Relaxed point defects in Sc8SbAs7O32 (I-42m)

Each is one defect in a periodic cell, named by the atoms that it adds and removes. Nearby atoms may have rearranged, and its site needn't be the most stable one. Unless it was free, the lattice is the bulk crystal's, which may come from another functional.

One O vacancy (As14O63Sb2Sc16), relaxed in r2SCAN:
95
Lattice="9.5305 0 0 0 -9.5305 0 9.5305 -9.5305 -12.3752" pbc="T T T"
Sc 9.527 -14.28 -12.366
As 14.349 -14.242 -12.363
Sc 14.311 -9.534 -12.366
O 12.78 -17.571 -12.017
O 11.02 -15.811 -12.017
O 17.618 -12.754 -11.983
O 15.837 -10.974 -11.983
O 15.214 -15.175 -11.264
O 13.416 -13.377 -11.264
O 10.402 -10.482 -11.136
O 8.579 -8.659 -11.136
As 11.924 -16.667 -10.866
As 16.709 -11.883 -10.864
Sc 16.716 -16.728 -10.782
Sc 11.863 -11.876 -10.782
O 8.641 -15.185 -10.409
O 10.446 -13.451 -10.399
O 13.406 -10.42 -10.409
O 15.14 -8.615 -10.399
O 12.816 -15.775 -9.776
O 15.796 -12.796 -9.785
O 8.024 -11.037 -9.676
O 11.033 -8.028 -9.744
Sc 14.305 -14.286 -9.352
Sc 9.508 -9.553 -9.354
As 9.534 -14.316 -9.274
As 14.276 -9.527 -9.274
O 15.782 -15.789 -8.851
O 12.802 -12.81 -8.851
O 11.012 -11.039 -8.802
O 8.022 -8.049 -8.802
O 8.658 -13.41 -8.155
O 15.181 -10.403 -8.155
O 10.394 -15.225 -8.138
O 13.366 -8.667 -8.138
Sc 7.146 -11.915 -7.805
Sc 11.87 -7.191 -7.766
As 11.914 -11.939 -7.709
As 7.122 -7.147 -7.709
O 13.32 -15.271 -7.46
O 15.212 -13.379 -7.487
O 8.611 -10.45 -7.311
O 10.406 -8.654 -7.332
O 11.055 -12.861 -6.582
O 12.816 -11.066 -6.575
O 6.199 -8.006 -6.582
O 7.995 -6.245 -6.575
As 9.513 -9.548 -6.228
Sc 14.278 -9.54 -6.179
Sc 9.521 -4.783 -6.179
Sb 14.272 -4.789 -6.187
O 7.983 -12.864 -5.799
O 6.197 -11.078 -5.799
O 12.77 -8.068 -5.712
O 10.993 -6.291 -5.712
O 10.402 -10.431 -5.088
O 8.63 -8.659 -5.088
O 5.693 -5.709 -4.88
O 3.822 -3.837 -4.88
As 7.095 -11.966 -4.689
Sc 11.906 -11.897 -4.592
Sc 7.163 -7.154 -4.592
As 11.861 -7.2 -4.585
O 3.87 -10.409 -4.207
O 5.69 -8.668 -4.205
O 8.652 -5.66 -4.207
O 10.392 -3.841 -4.205
O 8.003 -11.058 -3.601
O 3.253 -6.277 -3.493
O 6.245 -3.286 -3.515
O 10.99 -8.07 -3.406
Sc 9.43 -9.63 -3.227
As 4.769 -9.528 -3.085
As 9.533 -4.761 -3.085
Sc 4.789 -4.742 -3.028
O 11.036 -10.963 -2.656
O 8.098 -8.025 -2.656
O 6.278 -6.272 -2.608
O 3.258 -3.252 -2.608
O 5.643 -10.424 -1.957
O 3.881 -8.62 -1.97
O 10.441 -5.649 -1.97
O 8.637 -3.887 -1.957
Sc 2.508 -7.022 -1.572
Sc 7.232 -2.299 -1.559
As 7.176 -7.172 -1.513
As 2.358 -2.355 -1.513
O 8.694 -10.366 -1.287
O 3.922 -5.608 -1.124
O 5.696 -3.834 -1.123
O 6.275 -8.063 -0.404
O 8.106 -6.315 -0.398
O 1.468 -3.255 -0.404
O 3.215 -1.425 -0.398
Sb 0.271 -9.259 -0.128
